Relaxed structures from a DFT study of Ta at the Σ7 (321)[-111] symmetric tilt grain boundary in bcc Mo

They can include metastable forms and reference structures, such as a clean host or a free molecule. Learned potentials proposed many of the starting structures, and made any amorphous part.

A periodic cell (Mo149Ta), relaxed in r2SCAN with the first 20 atoms held:
150
Lattice="7.2764 6.8065 0 -6.3669 6.8065 0 0 0 25.7458" pbc="T T T"
Mo -0.894 1.156 0.536
Mo -4.533 7.961 0.536
Mo -1.804 7.962 0.536
Mo 0.925 7.962 0.536
Mo 3.654 7.962 0.536
Mo -1.869 3.673 0.943
Mo 0.859 3.672 0.943
Mo 3.588 3.673 0.943
Mo -0.05 10.479 0.943
Mo 2.678 10.479 0.943
Mo 0.036 1.312 23.963
Mo -3.602 8.119 23.963
Mo -0.873 8.119 23.963
Mo 1.855 8.119 23.963
Mo 4.584 8.119 23.963
Mo -2.767 5.698 24.999
Mo -0.039 5.698 24.999
Mo 2.69 5.698 24.999
Mo 5.419 5.698 24.999
Mo 1.78 12.504 24.999
Mo -5.471 5.993 2.042
Mo -2.742 5.993 2.043
Mo -0.014 5.993 2.042
Mo 2.715 5.993 2.042
Mo 5.444 5.993 2.043
Mo -0.017 1.677 2.898
Mo -3.655 8.483 2.897
Mo -0.926 8.483 2.897
Mo 1.803 8.483 2.897
Mo 4.531 8.483 2.898
Mo -3.645 4.063 3.635
Mo -0.916 4.062 3.635
Mo 1.813 4.062 3.635
Mo -1.825 10.869 3.636
Mo 0.903 10.869 3.635
Mo -4.573 6.494 4.538
Mo -1.844 6.494 4.537
Mo 0.885 6.494 4.537
Mo 3.613 6.494 4.538
Mo 6.342 6.494 4.538
Mo -1.843 2.127 5.372
Mo 0.886 2.127 5.371
Mo -2.751 8.933 5.371
Mo -0.022 8.933 5.371
Mo 2.706 8.934 5.372
Mo -2.742 4.543 6.191
Mo -0.013 4.543 6.192
Mo 2.715 4.543 6.192
Mo -0.923 11.35 6.192
Mo 1.805 11.349 6.192
Mo -0.018 0.177 7.049
Mo -3.655 6.984 7.047
Mo -0.924 6.983 7.047
Mo 1.805 6.982 7.049
Mo 4.531 6.983 7.049
Mo -0.927 2.601 7.912
Mo 1.804 2.601 7.914
Mo -1.834 9.407 7.912
Mo 0.893 9.408 7.915
Mo 3.62 9.409 7.914
Mo -4.561 5.013 8.701
Mo -1.83 5.014 8.701
Mo 0.901 5.015 8.706
Mo 3.629 5.013 8.706
Mo -0.013 11.821 8.707
Mo -5.464 7.473 9.559
Mo -2.73 7.471 9.554
Mo 0.003 7.469 9.557
Mo 2.726 7.472 9.565
Mo 5.45 7.473 9.563
Mo 2.726 3.046 10.508
Mo -2.731 3.06 10.514
Mo -0.002 3.05 10.51
Mo -0.917 9.855 10.519
Mo 1.812 9.862 10.514
Mo 1.787 5.443 11.114
Mo 4.509 5.449 11.116
Mo -3.682 5.456 11.098
Mo -0.946 5.458 11.104
Mo 0.868 12.264 11.108
Mo -0.882 1.11 12.108
Mo -4.516 7.908 12.099
Mo -1.781 7.874 12.087
Mo 0.939 7.916 12.108
Mo 3.671 7.927 12.107
Mo -2.761 5.686 13.42
Mo -0.026 5.705 13.424
Mo 5.427 5.726 13.431
Mo 2.689 5.774 13.432
Mo 1.793 12.521 13.425
Ta -2.703 10.016 13.702
Mo -1.778 3.171 13.796
Mo 0.908 3.191 13.769
Mo 0.077 9.982 13.778
Mo 2.765 9.976 13.783
Mo -1.81 7.644 14.917
Mo -4.534 7.672 14.912
Mo 0.911 7.665 14.925
Mo 3.652 7.673 14.932
Mo 6.38 7.665 14.922
Mo -3.629 5.149 15.772
Mo 1.833 5.149 15.771
Mo -0.902 5.155 15.773
Mo 4.561 5.151 15.774
Mo 0.922 11.958 15.772
Mo 0 2.766 16.51
Mo 2.724 2.767 16.508
Mo -0.919 9.575 16.502
Mo 1.817 9.574 16.513
Mo 4.548 9.575 16.512
Mo -5.438 7.131 17.41
Mo -2.708 7.132 17.41
Mo 0.02 7.133 17.414
Mo 2.746 7.133 17.415
Mo 5.478 7.128 17.413
Mo -1.803 4.688 18.248
Mo 0.924 4.69 18.246
Mo 3.655 4.687 18.249
Mo 0.018 11.492 18.249
Mo 2.746 11.494 18.248
Mo -0.901 2.265 19.066
Mo 1.83 2.264 19.061
Mo -1.81 9.071 19.064
Mo 0.916 9.071 19.064
Mo 3.647 9.07 19.066
Mo -3.627 6.626 19.922
Mo -0.898 6.625 19.924
Mo 1.831 6.624 19.925
Mo 4.56 6.625 19.924
Mo 0.922 13.431 19.923
Mo -2.715 4.191 20.792
Mo 0.014 4.19 20.791
Mo 2.742 4.191 20.791
Mo -0.896 10.998 20.791
Mo 1.833 10.998 20.792
Mo 0.914 1.78 21.575
Mo -2.724 8.586 21.573
Mo 0.005 8.586 21.574
Mo 2.734 8.586 21.575
Mo 5.463 8.586 21.574
Mo -4.547 6.111 22.435
Mo -1.818 6.111 22.434
Mo 0.91 6.111 22.435
Mo 3.639 6.11 22.436
Mo 6.368 6.11 22.436
Mo -0.918 3.731 23.406
Mo 1.81 3.73 23.405
Mo -1.827 10.536 23.406
Mo 0.902 10.537 23.406
Mo 3.63 10.537 23.406

A periodic cell (Mo149Ta), relaxed in r2SCAN with the first 20 atoms held:
150
Lattice="7.2764 6.8065 0 -6.3669 6.8065 0 0 0 25.7458" pbc="T T T"
Mo -0.894 1.156 0.536
Mo -4.533 7.961 0.536
Mo -1.804 7.962 0.536
Mo 0.925 7.962 0.536
Mo 3.654 7.962 0.536
Mo -1.869 3.673 0.943
Mo 0.859 3.672 0.943
Mo 3.588 3.673 0.943
Mo -0.05 10.479 0.943
Mo 2.678 10.479 0.943
Mo 0.036 1.312 23.963
Mo -3.602 8.119 23.963
Mo -0.873 8.119 23.963
Mo 1.855 8.119 23.963
Mo 4.584 8.119 23.963
Mo -2.767 5.698 24.999
Mo -0.039 5.698 24.999
Mo 2.69 5.698 24.999
Mo 5.419 5.698 24.999
Mo 1.78 12.504 24.999
Mo -5.476 6.007 2.044
Mo -2.747 6.006 2.044
Mo -0.018 6.006 2.043
Mo 2.711 6.006 2.043
Mo 5.439 6.006 2.042
Mo -0.023 1.7 2.894
Mo -3.662 8.507 2.896
Mo -0.932 8.506 2.894
Mo 1.796 8.506 2.894
Mo 4.526 8.507 2.895
Mo -3.651 4.087 3.635
Mo -0.922 4.087 3.636
Mo 1.806 4.088 3.636
Mo -1.831 10.894 3.635
Mo 0.897 10.893 3.635
Mo -4.581 6.528 4.536
Mo -1.853 6.527 4.535
Mo 0.876 6.526 4.535
Mo 3.606 6.526 4.535
Mo 6.334 6.527 4.537
Mo -1.849 2.165 5.371
Mo 0.88 2.166 5.376
Mo -2.76 8.971 5.37
Mo -0.032 8.971 5.372
Mo 2.698 8.97 5.371
Mo -2.752 4.586 6.189
Mo -0.024 4.589 6.189
Mo 2.706 4.587 6.186
Mo -0.931 11.391 6.187
Mo 1.797 11.392 6.188
Mo -0.027 0.222 7.048
Mo -3.666 7.03 7.045
Mo -0.936 7.031 7.043
Mo 1.793 7.032 7.044
Mo 4.522 7.029 7.046
Mo -0.939 2.652 7.916
Mo 1.784 2.652 7.91
Mo -1.856 9.462 7.921
Mo 0.88 9.461 7.912
Mo 3.611 9.461 7.915
Mo -4.568 5.063 8.693
Mo -1.841 5.067 8.691
Mo 0.889 5.061 8.693
Mo 3.618 5.067 8.691
Mo -0.017 11.871 8.692
Mo -5.469 7.542 9.566
Mo -2.743 7.527 9.558
Mo -0.021 7.546 9.55
Mo 2.716 7.548 9.552
Mo 5.446 7.539 9.557
Mo -2.731 3.104 10.535
Mo -0.892 9.907 10.545
Mo 1.811 9.91 10.533
Mo -0.027 3.112 10.551
Ta 2.723 3.118 10.608
Mo -3.691 5.511 11.082
Mo -0.968 5.53 11.079
Mo 4.501 5.533 11.076
Mo 1.746 5.585 11.075
Mo 0.858 12.324 11.08
Mo -0.895 1.114 12.128
Mo -1.787 7.92 12.137
Mo 0.94 7.928 12.134
Mo 3.668 7.93 12.129
Mo -4.548 7.879 12.155
Mo -2.743 5.624 13.404
Mo -0.016 5.62 13.395
Mo 2.715 5.602 13.385
Mo 5.438 5.631 13.4
Mo 1.8 12.445 13.403
Mo -1.771 3.12 13.829
Mo 0.957 3.109 13.827
Mo -2.675 9.912 13.837
Mo 0.051 9.928 13.841
Mo 2.777 9.928 13.83
Mo -4.524 7.589 14.934
Mo -1.799 7.585 14.923
Mo 0.93 7.587 14.914
Mo 3.653 7.589 14.911
Mo 6.384 7.591 14.917
Mo -3.621 5.098 15.769
Mo -0.889 5.098 15.767
Mo 1.839 5.098 15.762
Mo 4.565 5.1 15.766
Mo 0.927 11.906 15.769
Mo 0.008 2.712 16.513
Mo 2.738 2.712 16.519
Mo -0.898 9.518 16.515
Mo 1.829 9.518 16.514
Mo 4.556 9.518 16.512
Mo -5.431 7.083 17.415
Mo -2.699 7.082 17.416
Mo 0.03 7.082 17.411
Mo 2.757 7.084 17.409
Mo 5.483 7.084 17.41
Mo -1.794 4.644 18.248
Mo 0.934 4.644 18.248
Mo 3.662 4.644 18.247
Mo 0.024 11.45 18.247
Mo 2.753 11.45 18.249
Mo -0.896 2.226 19.065
Mo 1.834 2.227 19.066
Mo -1.804 9.032 19.067
Mo 0.924 9.032 19.066
Mo 3.653 9.032 19.065
Mo -3.621 6.592 19.925
Mo -0.892 6.592 19.925
Mo 1.837 6.592 19.923
Mo 4.564 6.592 19.923
Mo 0.926 13.399 19.924
Mo -2.711 4.165 20.794
Mo 0.018 4.165 20.793
Mo 2.747 4.165 20.793
Mo -0.892 10.972 20.793
Mo 1.837 10.972 20.793
Mo 0.918 1.757 21.574
Mo -2.72 8.563 21.574
Mo 0.009 8.563 21.574
Mo 2.738 8.563 21.573
Mo 5.466 8.563 21.573
Mo -4.545 6.096 22.438
Mo -1.816 6.096 22.438
Mo 0.912 6.096 22.438
Mo 3.641 6.096 22.437
Mo 6.37 6.096 22.437
Mo -0.915 3.722 23.409
Mo 1.814 3.723 23.408
Mo -1.825 10.529 23.408
Mo 0.904 10.529 23.408
Mo 3.633 10.529 23.409

A periodic cell (Mo149Ta), relaxed in r2SCAN with the first 20 atoms held:
150
Lattice="7.2764 6.8065 0 -6.3669 6.8065 0 0 0 25.7458" pbc="T T T"
Mo -0.894 1.156 0.536
Mo -4.533 7.961 0.536
Mo -1.804 7.962 0.536
Mo 0.925 7.962 0.536
Mo 3.654 7.962 0.536
Mo -1.869 3.673 0.943
Mo 0.859 3.672 0.943
Mo 3.588 3.673 0.943
Mo -0.05 10.479 0.943
Mo 2.678 10.479 0.943
Mo 0.036 1.312 23.963
Mo -3.602 8.119 23.963
Mo -0.873 8.119 23.963
Mo 1.855 8.119 23.963
Mo 4.584 8.119 23.963
Mo -2.767 5.698 24.999
Mo -0.039 5.698 24.999
Mo 2.69 5.698 24.999
Mo 5.419 5.698 24.999
Mo 1.78 12.504 24.999
Mo -5.472 6 2.042
Mo -2.744 6 2.042
Mo -0.015 6 2.042
Mo 2.714 6 2.042
Mo 5.442 6 2.042
Mo -0.019 1.689 2.896
Mo -3.657 8.496 2.895
Mo -0.928 8.496 2.895
Mo 1.8 8.496 2.896
Mo 4.529 8.496 2.896
Mo -3.647 4.076 3.634
Mo -0.918 4.076 3.634
Mo 1.811 4.075 3.634
Mo -1.827 10.882 3.634
Mo 0.901 10.882 3.634
Mo -4.575 6.511 4.536
Mo -1.847 6.511 4.535
Mo 0.882 6.511 4.535
Mo 3.611 6.512 4.535
Mo 6.339 6.512 4.536
Mo -1.845 2.147 5.371
Mo 0.884 2.147 5.37
Mo -2.754 8.954 5.37
Mo -0.025 8.954 5.37
Mo 2.703 8.954 5.371
Mo -2.745 4.566 6.188
Mo -0.016 4.566 6.188
Mo 2.713 4.566 6.188
Mo -0.926 11.373 6.188
Mo 1.803 11.372 6.188
Mo -0.02 0.203 7.046
Mo -3.658 7.009 7.045
Mo -0.928 7.009 7.045
Mo 1.8 7.009 7.046
Mo 4.528 7.009 7.046
Mo -0.93 2.63 7.915
Mo 1.799 2.63 7.914
Mo -1.839 9.436 7.913
Mo 0.889 9.437 7.914
Mo 3.617 9.436 7.915
Mo -4.562 5.041 8.695
Mo -1.833 5.041 8.693
Mo 0.897 5.042 8.694
Mo 3.626 5.042 8.695
Mo -0.013 11.847 8.695
Mo -5.465 7.509 9.557
Mo -2.735 7.508 9.555
Mo -0.006 7.509 9.556
Mo 2.722 7.51 9.559
Mo 5.449 7.51 9.559
Mo -2.731 3.081 10.527
Mo -0.002 3.08 10.526
Mo 2.727 3.083 10.519
Mo -0.912 9.886 10.524
Mo 1.815 9.888 10.528
Mo -3.683 5.492 11.085
Mo -0.952 5.494 11.083
Mo 1.777 5.492 11.085
Mo 4.506 5.493 11.088
Mo 0.865 12.3 11.085
Mo -0.876 1.115 12.119
Mo -4.512 7.922 12.107
Mo -1.79 7.911 12.109
Mo 0.937 7.918 12.118
Mo 3.667 7.918 12.117
Mo -2.749 5.657 13.401
Mo -0.024 5.657 13.399
Mo 2.708 5.666 13.401
Mo 5.434 5.663 13.409
Mo 1.795 12.468 13.407
Mo -1.774 3.142 13.804
Mo 0.953 3.144 13.81
Mo 2.772 9.949 13.811
Mo -2.686 9.954 13.787
Mo 0.046 9.951 13.799
Mo -4.556 7.598 14.892
Mo -1.803 7.617 14.907
Mo 0.927 7.615 14.911
Mo 3.651 7.627 14.913
Mo 6.372 7.619 14.914
Mo -3.627 5.115 15.763
Mo -0.9 5.123 15.762
Mo 4.56 5.126 15.768
Mo 1.82 5.152 15.761
Mo 0.92 11.925 15.767
Mo -0.02 2.739 16.507
Ta 2.732 2.73 16.498
Mo -0.886 9.538 16.505
Mo 1.818 9.541 16.508
Mo 4.552 9.544 16.511
Mo -5.439 7.102 17.408
Mo -2.704 7.091 17.411
Mo 0.021 7.106 17.413
Mo 2.75 7.112 17.413
Mo 5.479 7.105 17.411
Mo -1.803 4.666 18.248
Mo 0.926 4.664 18.244
Mo 0.019 11.469 18.247
Mo 2.745 11.466 18.245
Mo 3.661 4.673 18.256
Mo -0.904 2.241 19.067
Mo 1.821 2.24 19.079
Mo -1.811 9.049 19.066
Mo 0.918 9.049 19.067
Mo 3.646 9.05 19.064
Mo -3.627 6.604 19.925
Mo -0.897 6.607 19.926
Mo 1.83 6.609 19.926
Mo 4.56 6.604 19.923
Mo 0.92 13.409 19.923
Mo -2.716 4.177 20.791
Mo 0.011 4.181 20.794
Mo 2.742 4.178 20.796
Mo -0.894 10.983 20.795
Mo 1.833 10.983 20.792
Mo 0.916 1.766 21.572
Mo -2.722 8.573 21.576
Mo 0.006 8.573 21.575
Mo 2.735 8.572 21.574
Mo 5.464 8.574 21.574
Mo -4.548 6.103 22.436
Mo -1.82 6.104 22.438
Mo 0.91 6.103 22.437
Mo 3.639 6.103 22.437
Mo 6.367 6.102 22.435
Mo -0.916 3.725 23.405
Mo 1.812 3.726 23.407
Mo -1.826 10.533 23.407
Mo 0.903 10.532 23.408
Mo 3.631 10.533 23.409

A periodic cell (Mo149Ta), relaxed in r2SCAN with the first 20 atoms held:
150
Lattice="7.2764 6.8065 0 -6.3669 6.8065 0 0 0 25.7458" pbc="T T T"
Mo -0.894 1.156 0.536
Mo -4.533 7.961 0.536
Mo -1.804 7.962 0.536
Mo 0.925 7.962 0.536
Mo 3.654 7.962 0.536
Mo -1.869 3.673 0.943
Mo 0.859 3.672 0.943
Mo 3.588 3.673 0.943
Mo -0.05 10.479 0.943
Mo 2.678 10.479 0.943
Mo 0.036 1.312 23.963
Mo -3.602 8.119 23.963
Mo -0.873 8.119 23.963
Mo 1.855 8.119 23.963
Mo 4.584 8.119 23.963
Mo -2.767 5.698 24.999
Mo -0.039 5.698 24.999
Mo 2.69 5.698 24.999
Mo 5.419 5.698 24.999
Mo 1.78 12.504 24.999
Mo -5.469 6.001 2.041
Mo -2.739 6 2.04
Mo -0.011 6.001 2.041
Mo 2.718 6.001 2.04
Mo 5.446 6.001 2.041
Mo -0.015 1.691 2.894
Mo -3.653 8.497 2.895
Mo -0.924 8.497 2.894
Mo 1.805 8.497 2.894
Mo 4.534 8.498 2.894
Mo -3.641 4.078 3.634
Mo -0.912 4.076 3.634
Mo 1.816 4.077 3.633
Mo -1.822 10.884 3.633
Mo 0.906 10.884 3.632
Mo -4.569 6.514 4.532
Mo -1.84 6.514 4.535
Mo 0.89 6.513 4.532
Mo 3.618 6.514 4.533
Mo 6.347 6.514 4.534
Mo 0.893 2.149 5.372
Mo -1.837 2.151 5.368
Mo -2.747 8.956 5.369
Mo -0.017 8.957 5.367
Mo 2.712 8.956 5.367
Mo -2.736 4.571 6.187
Mo -0.008 4.57 6.187
Mo 2.722 4.569 6.185
Mo -0.916 11.375 6.186
Mo 1.813 11.376 6.188
Mo -0.009 0.207 7.044
Mo -3.646 7.012 7.048
Mo -0.916 7.011 7.04
Mo 1.811 7.013 7.042
Mo 4.54 7.012 7.043
Mo -0.921 2.635 7.914
Mo 1.805 2.639 7.91
Mo -1.83 9.44 7.907
Mo 0.904 9.438 7.904
Mo 3.629 9.44 7.912
Mo -4.552 5.044 8.695
Mo -1.821 5.045 8.694
Mo 0.911 5.045 8.691
Mo 3.635 5.049 8.692
Mo -0.002 11.85 8.694
Mo -2.731 7.509 9.544
Mo -5.457 7.513 9.555
Mo 0.007 7.516 9.557
Mo 2.738 7.514 9.55
Mo 5.46 7.514 9.559
Mo -2.718 3.086 10.527
Mo 0.011 3.088 10.517
Mo 2.744 3.078 10.526
Mo -0.878 9.912 10.483
Mo 1.841 9.901 10.516
Mo -3.669 5.508 11.092
Mo -0.935 5.489 11.088
Mo 1.789 5.495 11.087
Mo 4.513 5.504 11.088
Mo 0.875 12.307 11.09
Mo -0.859 1.119 12.118
Mo -4.53 7.926 12.127
Ta -1.75 7.944 12.143
Mo 1.008 7.934 12.113
Mo 3.684 7.925 12.12
Mo -2.755 5.64 13.417
Mo -0.033 5.656 13.41
Mo 2.701 5.658 13.41
Mo 5.433 5.667 13.41
Mo 1.799 12.468 13.411
Mo -1.79 3.132 13.823
Mo 0.932 3.148 13.831
Mo 2.754 9.95 13.832
Mo 0.02 9.954 13.832
Mo -2.712 9.98 13.877
Mo -4.552 7.616 14.922
Mo 0.887 7.62 14.909
Mo 3.628 7.618 14.918
Mo 6.362 7.616 14.916
Mo -1.835 7.609 14.956
Mo -3.641 5.112 15.78
Mo -0.907 5.116 15.776
Mo 1.817 5.126 15.775
Mo 4.549 5.127 15.778
Mo 0.91 11.924 15.771
Mo -0.012 2.733 16.514
Mo 2.713 2.74 16.522
Mo -0.918 9.543 16.526
Mo 1.806 9.537 16.513
Mo 4.537 9.537 16.514
Mo -5.448 7.103 17.414
Mo -2.718 7.101 17.416
Mo 0.013 7.102 17.419
Mo 2.735 7.104 17.413
Mo 5.467 7.103 17.413
Mo -1.81 4.66 18.254
Mo 0.917 4.661 18.254
Mo 3.645 4.663 18.253
Mo 0.01 11.468 18.252
Mo 2.738 11.467 18.252
Mo -0.909 2.24 19.068
Mo 1.819 2.24 19.069
Mo -1.819 9.048 19.071
Mo 0.911 9.048 19.07
Mo 3.639 9.047 19.068
Mo -3.634 6.604 19.93
Mo -0.904 6.605 19.927
Mo 1.825 6.605 19.929
Mo 4.553 6.605 19.926
Mo 0.915 13.411 19.927
Mo -2.72 4.175 20.796
Mo 0.008 4.175 20.796
Mo 2.737 4.176 20.796
Mo -0.902 10.982 20.796
Mo 1.827 10.982 20.796
Mo 0.911 1.766 21.576
Mo -2.727 8.572 21.576
Mo 0.001 8.572 21.576
Mo 2.73 8.572 21.576
Mo 5.458 8.572 21.575
Mo -4.55 6.102 22.438
Mo -1.822 6.101 22.439
Mo 0.907 6.102 22.439
Mo 3.636 6.102 22.439
Mo 6.364 6.102 22.438
Mo -0.919 3.725 23.409
Mo 1.81 3.726 23.408
Mo -1.828 10.532 23.409
Mo 0.901 10.532 23.408
Mo 3.629 10.532 23.408

A periodic cell (Mo149Ta), relaxed in r2SCAN with the first 20 atoms held:
150
Lattice="7.2764 6.8065 0 -6.3669 6.8065 0 0 0 25.7458" pbc="T T T"
Mo -0.894 1.156 0.536
Mo -4.533 7.961 0.536
Mo -1.804 7.962 0.536
Mo 0.925 7.962 0.536
Mo 3.654 7.962 0.536
Mo -1.869 3.673 0.943
Mo 0.859 3.672 0.943
Mo 3.588 3.673 0.943
Mo -0.05 10.479 0.943
Mo 2.678 10.479 0.943
Mo 0.036 1.312 23.963
Mo -3.602 8.119 23.963
Mo -0.873 8.119 23.963
Mo 1.855 8.119 23.963
Mo 4.584 8.119 23.963
Mo -2.767 5.698 24.999
Mo -0.039 5.698 24.999
Mo 2.69 5.698 24.999
Mo 5.419 5.698 24.999
Mo 1.78 12.504 24.999
Mo -5.472 5.998 2.041
Mo -2.744 5.999 2.043
Mo -0.014 5.998 2.041
Mo 2.715 5.999 2.041
Mo 5.443 5.998 2.043
Mo -0.018 1.686 2.897
Mo -3.658 8.494 2.896
Mo -0.928 8.494 2.895
Mo 1.801 8.493 2.896
Mo 4.529 8.493 2.895
Mo -3.647 4.074 3.635
Mo -0.919 4.073 3.634
Mo 1.811 4.073 3.634
Mo -1.827 10.88 3.635
Mo 0.901 10.88 3.637
Mo -4.575 6.508 4.537
Mo -1.844 6.508 4.533
Mo 0.883 6.508 4.533
Mo 3.612 6.507 4.536
Mo 6.34 6.509 4.537
Mo -1.845 2.144 5.372
Mo 0.881 2.147 5.37
Mo -0.025 8.949 5.369
Mo 2.703 8.949 5.371
Mo -2.755 8.951 5.367
Mo -2.745 4.559 6.187
Mo -0.016 4.562 6.186
Mo 2.71 4.564 6.189
Mo -0.927 11.365 6.193
Mo 1.801 11.365 6.19
Mo -0.021 0.193 7.045
Mo -3.664 6.999 7.028
Mo -0.927 7.003 7.044
Mo 1.8 7.003 7.043
Mo 4.528 7.004 7.051
Mo -0.934 2.629 7.914
Mo 1.793 2.627 7.915
Mo -1.834 9.448 7.9
Mo 0.891 9.433 7.914
Mo 3.615 9.428 7.916
Mo -4.559 5.033 8.706
Mo -1.828 5.021 8.696
Mo 0.896 5.035 8.699
Mo 3.625 5.042 8.701
Mo -0.011 11.84 8.703
Mo -5.485 7.5 9.563
Ta -2.735 7.507 9.563
Mo 0.012 7.504 9.562
Mo 2.716 7.5 9.563
Mo 5.454 7.502 9.561
Mo -2.734 3.066 10.523
Mo -0.006 3.074 10.533
Mo 2.713 3.097 10.538
Mo -0.912 9.887 10.532
Mo 1.812 9.878 10.531
Mo -3.689 5.454 11.116
Mo -0.958 5.478 11.097
Mo 1.774 5.489 11.095
Mo 4.509 5.491 11.096
Mo 0.866 12.29 11.101
Mo -0.882 1.112 12.127
Mo -4.513 7.923 12.124
Mo -1.792 7.921 12.141
Mo 0.938 7.921 12.126
Mo 3.666 7.915 12.119
Mo -2.752 5.688 13.428
Mo -0.024 5.672 13.417
Mo 2.704 5.669 13.415
Mo 5.432 5.676 13.419
Mo 1.789 12.485 13.424
Mo -1.776 3.155 13.803
Mo 0.952 3.151 13.811
Mo -2.688 9.963 13.815
Mo 0.046 9.961 13.813
Mo 2.774 9.963 13.806
Mo -4.538 7.633 14.924
Mo -1.802 7.632 14.928
Mo 0.922 7.631 14.919
Mo 3.649 7.633 14.917
Mo 6.377 7.632 14.922
Mo -3.626 5.129 15.775
Mo -0.895 5.129 15.773
Mo 1.832 5.129 15.773
Mo 4.56 5.129 15.773
Mo 0.922 11.935 15.774
Mo 0.002 2.744 16.513
Mo 2.731 2.744 16.514
Mo -0.906 9.551 16.514
Mo 1.823 9.55 16.511
Mo 4.55 9.551 16.511
Mo -5.436 7.112 17.415
Mo -2.706 7.111 17.415
Mo 0.024 7.111 17.415
Mo 2.751 7.112 17.413
Mo 5.479 7.112 17.413
Mo -1.799 4.669 18.25
Mo 0.929 4.669 18.25
Mo 3.658 4.669 18.25
Mo 0.019 11.475 18.249
Mo 2.748 11.475 18.249
Mo -0.9 2.248 19.066
Mo 1.829 2.248 19.067
Mo -1.809 9.055 19.067
Mo 0.92 9.054 19.067
Mo 3.649 9.055 19.066
Mo -3.624 6.611 19.926
Mo -0.895 6.611 19.925
Mo 1.833 6.611 19.926
Mo 4.561 6.611 19.925
Mo 0.923 13.417 19.925
Mo -2.714 4.18 20.794
Mo 0.015 4.18 20.794
Mo 2.744 4.18 20.794
Mo -0.894 10.986 20.794
Mo 1.834 10.987 20.793
Mo 0.916 1.77 21.575
Mo -2.722 8.576 21.575
Mo 0.007 8.576 21.575
Mo 2.735 8.576 21.575
Mo 5.464 8.576 21.575
Mo -4.546 6.105 22.437
Mo -1.818 6.105 22.437
Mo 0.911 6.105 22.437
Mo 3.64 6.105 22.437
Mo 6.368 6.104 22.437
Mo -0.917 3.727 23.408
Mo 1.812 3.727 23.407
Mo -1.826 10.534 23.407
Mo 0.902 10.533 23.407
Mo 3.631 10.533 23.407
